Relaxed structures: In0.3125Ga0.6875As/In0.75Ga0.25As0.1875P0.8125 on In0.25Ga0.75As(001)

Each layer is strained to the substrate's lattice, and an alloy is one quasirandom cell.

Bulk In0.75Ga0.25As0.1875P0.8125, strained in its (001) plane (3 As, 4 Ga, 12 In and 13 P atoms), relaxed in r2SCAN+rVV10:
32
Lattice="8.1459 0 0 0 8.1459 0 0 0 11.7263" pbc="T T T"
In 4.097 0.022 0.682
In 8.121 0.021 0.681
Ga 0.008 4.056 0.707
Ga 4.066 4.058 0.701
P 2.036 4.07 2.017
P 6.111 4.052 1.996
P 6.12 0.005 2.197
As 2.025 8.143 2.233
In 6.13 2.09 3.611
In 6.131 6.043 3.609
In 2.013 2.14 3.67
In 2.016 6.001 3.674
P 4.091 2.051 5.093
P 4.085 6.095 5.116
P 8.123 2.15 5.186
P 8.135 5.992 5.208
In 4.089 0.015 6.596
In 8.129 0.013 6.599
In 4.103 4.059 6.597
Ga 8.11 4.056 6.589
P 6.21 4.07 7.977
As 1.94 3.985 8.056
P 6.107 8.141 8.121
As 2.037 0.104 8.216
In 6.125 2.093 9.543
In 6.129 6.046 9.544
Ga 2.019 2.108 9.631
In 2.024 6.058 9.624
P 0.074 2.147 11.006
P 3.998 2.158 10.98
P 4.098 5.996 11.067
P 8.125 6.003 11.093

A superlattice of the two layers (28 As, 21 Ga, 27 In and 20 P atoms), relaxed in r2SCAN:
96
Lattice="8.1459 0 0 0 8.1459 0 0 0 35.0436" pbc="T T T"
In 0.034 8.12 0.728
In 4.044 8.126 0.742
In 0.014 4.089 0.808
Ga 4.06 4.096 0.812
As 2.126 4.076 2.346
As 6.017 4.161 2.258
As 6.116 8.054 2.284
As 2.035 0.003 2.399
In 6.097 2.04 3.748
Ga 6.095 6.103 3.716
Ga 2.055 2.049 3.768
Ga 2.052 6.101 3.757
As 4.095 6.112 5.14
As 8.124 6.098 5.119
As 0.088 2.043 5.232
As 3.988 2.032 5.256
Ga 4.077 4.106 6.565
Ga 8.142 4.104 6.562
Ga 4.075 8.111 6.57
Ga 8.143 8.111 6.566
As 2.037 4.172 7.911
As 2.047 8.043 7.924
As 6.094 0.001 7.985
As 6.108 4.072 7.971
In 2.054 2.041 9.397
Ga 6.09 2.046 9.393
Ga 2.051 6.1 9.375
Ga 6.094 6.101 9.379
As 0.013 6.123 10.713
As 8.046 2.011 10.835
As 4.058 6.039 10.794
As 4.168 2.113 10.916
In 0.012 4.108 12.336
Ga 4.073 4.116 12.319
In 0.005 8.097 12.405
In 4.074 8.108 12.394
As 2.141 4.074 13.847
As 6.011 4.19 13.781
As 2.045 0.005 14.033
As 6.107 8.026 13.99
Ga 2.07 2.099 15.342
In 6.087 2.106 15.321
Ga 2.064 6.051 15.328
Ga 6.082 6.03 15.362
As 0.006 5.974 16.693
As 3.989 2.131 16.845
As 0.093 2.163 16.773
As 4.067 6.01 16.763
In 8.129 8.12 18.177
Ga 0.024 4.093 18.259
Ga 4.055 4.094 18.281
In 4.089 8.121 18.292
P 6.12 4.088 19.541
P 2.031 4.104 19.588
P 6.152 8.133 19.737
As 1.991 8.128 19.793
In 6.138 2.094 21.128
In 2.006 2.142 21.204
In 6.14 6.052 21.18
In 2.009 6.011 21.258
P 4.096 2.055 22.614
P 8.119 2.154 22.719
P 4.09 6.099 22.674
P 8.132 5.994 22.777
In 4.089 0.027 24.134
In 8.127 0.023 24.139
In 4.103 4.053 24.14
Ga 8.105 4.05 24.13
P 6.213 4.069 25.516
As 1.933 3.981 25.594
As 2.035 0.107 25.749
P 6.108 8.144 25.653
In 6.134 2.09 27.071
In 6.139 6.05 27.075
Ga 2.009 2.105 27.164
In 2.012 6.059 27.156
P 0.07 2.133 28.548
P 4 2.164 28.479
P 4.099 5.991 28.576
P 8.122 6.018 28.646
In 4.103 0.029 29.883
Ga 4.069 4.051 29.927
In 8.116 0.028 29.992
Ga 0.002 4.05 29.957
P 6.097 4.038 31.238
P 2.046 4.055 31.234
As 2.08 0.014 31.476
P 6.066 0.021 31.463
In 6.075 6.034 32.835
In 6.075 2.103 32.892
In 2.068 2.154 32.917
In 2.062 5.989 32.862
P 0 6.069 34.295
P 8.142 2.068 34.351
P 4.063 5.971 34.409
P 4.075 2.174 34.469
